Relaxed structures: P2/c InNbO4(110) on Fm-3m NaBr(110)

2 cells of InNbO4(110) on 3 of NaBr(110), with [1-10] along [1-1-2]; the film is strained by −0.8% and −4.5% in the plane and +3.3% along its normal. The learned potential PET-MAD placed the film on the substrate, for up to three pairs of terminations. DFT then relaxed up to 6 Å on each side of the interface, with the rest of the substrate held and the rest of the film rigid, and the same atoms of each slab alone.

The interface (27 Br, 20 In, 27 Na, 20 Nb and 80 O atoms), relaxed in r2SCAN+rVV10:
174
Lattice="4.165 5.8901 0 -8.3299 5.8901 0 0 0 51.2" pbc="T T F"
Br -4.158 2.943 6.776
Br 0.007 2.943 6.776
Br -4.158 8.834 6.776
Na -4.169 5.89 7.005
Na -0.004 5.89 7.005
Na 4.161 5.89 7.005
Na -2.075 2.946 8.808
Na -6.24 8.836 8.808
Na -2.075 8.836 8.808
Br -6.249 5.889 8.937
Br -2.084 5.889 8.937
Br 2.081 5.889 8.937
Br -4.164 2.944 10.969
Br 0.001 2.944 10.969
Na -4.168 5.889 11.02
Na -0.003 5.889 11.02
Na 4.162 5.889 11.02
Br -4.164 8.834 10.969
Na -2.083 2.945 13.073
Na 2.082 2.945 13.073
Br -6.247 5.89 13.073
Br -2.083 5.89 13.073
Br 2.083 5.89 13.073
Na -2.083 8.835 13.073
Na 0 0 15.155
Br -4.165 2.945 15.155
Br 0 2.945 15.155
Na -4.165 5.89 15.155
Na 0 5.89 15.155
Br -4.165 8.835 15.155
Na -2.083 2.945 17.238
Na 2.082 2.945 17.238
Br -6.247 5.89 17.238
Br -2.083 5.89 17.238
Br 2.083 5.89 17.238
Na -2.083 8.835 17.238
Br -4.117 2.963 19.339
Na -0.016 5.88 19.28
Na 4.136 5.877 19.29
Br -4.177 8.845 19.3
Br -0.027 2.919 19.369
Na -4.11 5.913 19.371
Br -6.274 5.883 21.273
Na -2.023 8.837 21.341
Br -1.927 5.945 21.397
Na -6.249 8.724 21.429
Na -2.098 2.984 21.461
Br 1.891 5.839 21.46
Na -4.227 11.511 23.062
Br -4.037 8.794 23.3
Br -4.164 4.023 23.509
Na -0.112 5.492 23.601
Br -0.095 2.491 23.707
Na -4.384 6.484 24.744
O -0.256 7.453 25.228
O 3.646 5.329 25.276
O -1.648 4.825 25.462
O -5.88 7.868 25.598
In -3.175 3.332 25.796
In -7.568 6.766 26.016
Nb -5.427 9.645 26.077
Nb -1.32 6.434 26.304
O 1.234 4.306 26.497
O -3.018 7.151 26.461
O -6.314 5.089 26.577
O -2.005 1.899 26.663
O -3.803 4.335 27.647
O -4.563 9.437 27.707
O 0.376 1.582 27.936
O -0.36 6.348 27.909
Nb -5.613 4.67 28.194
Nb -1.522 1.69 28.41
In -3.615 7.646 28.405
In 0.611 4.552 28.496
O -1.804 8.706 28.55
O -1.254 3.714 28.714
O 2.364 5.741 28.71
O -5.369 6.643 28.681
O -7.152 5.237 29.493
O -3.032 2.295 29.57
O 1.768 3.188 29.632
O -2.516 6.164 29.561
In -0.73 7.346 29.842
Nb -2.745 4.32 29.899
Nb -6.893 7.218 29.872
In -4.815 10.295 29.875
O -0.426 1.507 30.341
O -4.607 4.445 30.271
O 0.181 5.482 30.524
O -3.924 8.439 30.489
O -2.052 3.994 31.586
O -6.217 6.939 31.586
O 2.778 5.005 31.755
O -1.387 7.95 31.755
In -1.162 2.144 32.215
In -5.327 5.089 32.215
Nb 0.91 5.148 32.193
Nb -3.255 8.094 32.193
O 0.6 3.309 32.484
O -3.565 6.254 32.484
O 1.17 7.167 32.527
O -2.995 10.112 32.527
O -0.03 0.79 33.433
O -4.195 3.735 33.433
O -0.599 5.767 33.391
O -4.764 8.712 33.391
In -2.432 4.899 33.699
In -6.596 7.844 33.699
Nb -0.338 7.786 33.725
Nb -4.503 10.731 33.725
O 1.959 4.983 34.162
O -2.206 7.928 34.162
O -1.543 3.048 34.332
O -5.708 5.994 34.332
O 0.353 7.483 35.425
O -3.812 10.428 35.425
O 1.018 2.603 35.593
O -3.147 5.548 35.593
Nb -0.85 2.747 36.031
Nb -5.015 5.691 36.031
In 1.243 5.633 36.054
In -2.922 8.578 36.054
O -1.161 0.907 36.322
O -5.326 3.852 36.322
O -0.59 4.765 36.365
O -4.755 7.71 36.365
O -2.359 3.365 37.229
O -6.524 6.31 37.229
O 2.374 4.278 37.271
O -1.791 7.223 37.271
In -0.027 8.387 37.538
In -4.192 11.332 37.538
Nb -2.098 5.384 37.563
Nb -6.263 8.329 37.563
O 0.199 2.581 38
O -3.966 5.526 38
O 0.862 6.537 38.17
O -3.303 9.482 38.17
O -1.389 5.037 39.254
O -5.554 7.982 39.254
O 3.407 6.076 39.425
O -0.758 9.021 39.425
In -0.498 3.191 39.896
In -4.663 6.136 39.896
Nb 1.548 6.221 39.867
Nb -2.617 9.166 39.867
O 1.283 4.371 40.145
O -2.882 7.316 40.145
O -2.339 2.353 40.235
O -6.503 5.298 40.235
O 0.034 6.834 41.044
O -4.131 9.779 41.044
O 0.625 1.831 41.079
O -3.54 4.777 41.079
In -1.751 5.88 41.299
In -5.916 8.825 41.299
Nb -3.897 2.949 41.407
Nb -8.062 5.894 41.407
O 2.563 6.109 41.895
O -1.602 9.054 41.895
O -0.712 4.134 42
O -4.877 7.079 42
O -3.334 2.686 43.112
O -7.499 5.631 43.112
O 1.79 3.233 43.257
O -2.375 6.178 43.257
Nb 0.143 3.865 43.638
Nb -4.022 6.81 43.638
In 1.97 6.966 43.732
In -2.195 9.911 43.732
O -0.804 2.44 44.436
O -4.969 5.385 44.436
O 0.648 5.535 44.391
O -3.517 8.48 44.391

The strained slab of P2/c InNbO4(110) alone (20 In, 20 Nb and 80 O atoms), relaxed in r2SCAN+rVV10:
120
Lattice="4.165 5.8901 0 -8.3299 5.8901 0 0 0 33.6" pbc="T T F"
O -0.371 8.092 7.224
O -4.538 11.038 7.224
O -1.818 5.001 7.279
O -5.985 7.947 7.279
In -3.154 3.576 7.937
In -7.321 6.522 7.937
Nb -1.313 6.668 8.034
Nb -5.479 9.614 8.033
O 1.204 4.354 8.416
O -2.96 7.298 8.416
O -2.001 1.977 8.561
O -6.168 4.922 8.561
O -0.463 6.403 9.673
O -4.629 9.348 9.672
O 0.426 1.49 9.787
O -3.739 4.435 9.786
Nb -1.45 1.702 10.272
Nb -5.615 4.647 10.271
In 0.579 4.657 10.374
In -3.585 7.602 10.373
O -1.212 3.71 10.633
O 2.364 5.761 10.588
O -5.377 6.655 10.633
O -1.801 8.707 10.587
O -3 2.29 11.449
O -7.165 5.235 11.449
O 1.7 3.224 11.543
O -2.465 6.17 11.543
Nb -2.722 4.317 11.806
Nb -6.887 7.261 11.806
In -0.682 7.346 11.775
In -4.847 10.291 11.776
O -0.42 1.506 12.245
O -4.585 4.451 12.245
O 0.21 5.5 12.426
O -3.955 8.444 12.426
O -2.043 3.999 13.509
O -6.208 6.944 13.509
O 2.787 5.009 13.678
O -1.378 7.954 13.678
In -1.153 2.149 14.138
In -5.318 5.094 14.138
Nb 0.919 5.153 14.116
Nb -3.246 8.098 14.116
O 0.609 3.313 14.407
O -3.556 6.259 14.407
O 1.179 7.171 14.45
O -2.986 10.117 14.45
O -0.59 5.772 15.314
O -4.755 8.717 15.314
O -0.021 0.794 15.356
O -4.186 3.739 15.356
In -2.423 4.903 15.622
In -6.587 7.848 15.622
Nb -0.329 7.79 15.648
Nb -4.494 10.735 15.648
O 1.968 4.987 16.085
O -2.197 7.932 16.085
O -1.534 3.053 16.255
O -5.699 5.998 16.255
O 0.361 7.487 17.348
O -3.803 10.432 17.348
O 1.027 2.607 17.516
O -3.138 5.552 17.516
Nb -0.841 2.751 17.954
In 1.252 5.637 17.977
Nb -5.006 5.696 17.954
In -2.913 8.582 17.977
O -1.152 0.912 18.245
O -5.317 3.857 18.245
O -0.581 4.77 18.288
O -4.746 7.715 18.288
O -2.35 3.37 19.152
O 2.383 4.282 19.194
O -6.515 6.315 19.152
O -1.782 7.227 19.194
Nb -2.089 5.388 19.486
Nb -6.254 8.333 19.486
In -0.018 8.391 19.461
In -4.183 11.336 19.461
O 0.208 2.585 19.923
O -3.957 5.53 19.923
O 0.87 6.541 20.093
O -3.294 9.486 20.093
O -1.38 5.042 21.177
O -5.545 7.987 21.177
O 3.416 6.08 21.349
O -0.749 9.025 21.349
In -0.489 3.195 21.819
In -4.654 6.14 21.819
Nb 1.557 6.225 21.79
Nb -2.608 9.17 21.79
O 1.292 4.375 22.069
O -2.873 7.32 22.069
O -2.33 2.357 22.158
O -6.494 5.302 22.158
O 0.634 1.836 23.002
O -3.531 4.781 23.002
O 0.043 6.838 22.968
O -4.122 9.783 22.968
In -1.742 5.884 23.222
In -5.907 8.829 23.222
Nb -3.889 2.953 23.33
Nb -8.053 5.898 23.33
O 2.572 6.113 23.818
O -1.593 9.059 23.818
O -0.703 4.138 23.923
O -4.868 7.083 23.923
O -3.325 2.69 25.035
O -7.49 5.635 25.035
O 1.799 3.237 25.18
O -2.366 6.182 25.18
Nb 0.152 3.869 25.561
Nb -4.013 6.814 25.561
In 1.979 6.97 25.655
In -2.186 9.915 25.655
O 0.657 5.54 26.314
O -3.508 8.485 26.314
O -0.795 2.444 26.359
O -4.96 5.389 26.359
